Relaxed structures: AlAs0.9375Sb0.0625/AlAs0.625Sb0.375 on AlAs0.8125Sb0.1875(001)

Each layer is strained to the substrate's lattice, and an alloy is one quasirandom cell.

Bulk AlAs0.9375Sb0.0625, strained in its (001) plane (AlAs0.9375Sb0.0625), relaxed in r2SCAN+rVV10:
{"group": "P-4m2", "cell": {"a": 8.144, "c": 11.271}, "sites": [["Al", "4j", 0, 0.25, 0.1246], ["Al", "4j", 0, 0.262, 0.6325], ["Al", "4k", 0.2508, 0.5, 0.3749], ["Al", "4k", 0.2519, 0.5, 0.8773], ["As", "1a", 0, 0, 0], ["As", "1b", 0.5, 0.5, 0], ["As", "1c", 0.5, 0.5, 0.5], ["As", "2g", 0, 0.5, 0.0001], ["As", "2g", 0, 0.5, 0.4995], ["As", "8l", 0.2519, 0.2524, 0.2474], ["Sb", "1d", 0, 0, 0.5]]}

A superlattice of the two layers (48 Al, 40 As and 8 Sb atoms), relaxed in r2SCAN:
96
Lattice="8.1445 0 0 0 8.1445 0 0 0 34.7149" pbc="T T T"
Al 0 0.003 0.664
Al 4.072 0.082 0.725
Al 4.072 3.987 0.741
Al 0 4.067 0.679
As 2.023 0.01 2.105
As 6.122 0.01 2.105
As 2.022 4.06 2.116
As 6.122 4.06 2.116
Al 2.026 2.032 3.524
Al 6.119 2.032 3.524
Al 2.037 6.109 3.512
Al 6.107 6.109 3.512
As 0 2.034 4.916
As 4.072 2.034 4.926
As 0 6.109 4.924
As 4.072 6.109 4.929
Al 0 0.016 6.319
Al 4.072 0 6.344
Al 0 4.054 6.317
Al 4.072 4.07 6.342
As 2.019 0.019 7.738
As 6.125 0.019 7.738
As 2.019 4.052 7.738
As 6.125 4.052 7.738
Al 1.938 6.108 9.105
Al 6.206 6.108 9.105
Al 2.03 2.035 9.188
Al 6.115 2.035 9.188
As 0 2.034 10.611
As 4.072 2.034 10.607
As 0 6.109 10.615
Sb 4.072 6.109 10.61
Al 0 0.006 12.037
Al 0 4.065 12.031
Al 4.072 0.096 12.121
Al 4.072 3.974 12.114
As 2.016 0.016 13.489
As 6.128 0.016 13.489
As 2.016 4.055 13.479
As 6.128 4.055 13.479
Al 2.02 2.041 14.904
Al 6.124 2.041 14.904
Al 2.035 6.102 14.88
Al 6.109 6.102 14.88
As 0 2.045 16.307
As 4.072 2.045 16.299
As 0 6.098 16.296
As 4.072 6.099 16.294
Al 0 0.009 17.68
Al 0 4.06 17.717
Al 4.072 4.073 17.729
Al 4.072 8.143 17.693
As 2.025 0.012 19.085
As 6.119 0.012 19.085
As 2.026 4.059 19.14
As 6.119 4.059 19.14
Al 1.956 6.134 20.492
Al 6.188 6.134 20.492
Al 2.031 2.007 20.55
Al 6.114 2.007 20.55
As 0 1.995 21.967
As 4.072 1.971 21.966
Sb 4.072 6.145 22.041
As 0 6.162 21.976
Al 0 4.075 23.293
Al 4.072 3.925 23.422
Al 0 0.016 23.48
Al 4.072 0.121 23.607
As 1.996 0.055 24.973
As 6.148 0.055 24.973
Sb 1.994 4.038 24.986
Sb 6.151 4.038 24.986
Al 2.035 6.227 26.437
Al 6.109 6.227 26.437
Al 1.917 1.937 26.566
Al 6.227 1.937 26.566
As 0 1.989 28.093
Sb 4.072 1.999 28.082
Sb 0 6.137 28.08
Sb 4.072 6.148 28.088
Al 0 0.101 29.648
Al 0 3.955 29.573
Al 4.072 4.066 29.693
Al 4.072 0.007 29.771
As 1.993 0.038 31.109
As 6.151 0.038 31.109
As 1.993 4.031 31.053
As 6.151 4.031 31.053
Al 1.911 6.095 32.428
Al 6.234 6.095 32.428
Al 2.026 2.047 32.552
Al 6.119 2.047 32.552
Sb 4.072 6.098 33.91
As 0 2.044 33.975
As 4.072 2.043 33.958
As 0 6.099 33.968
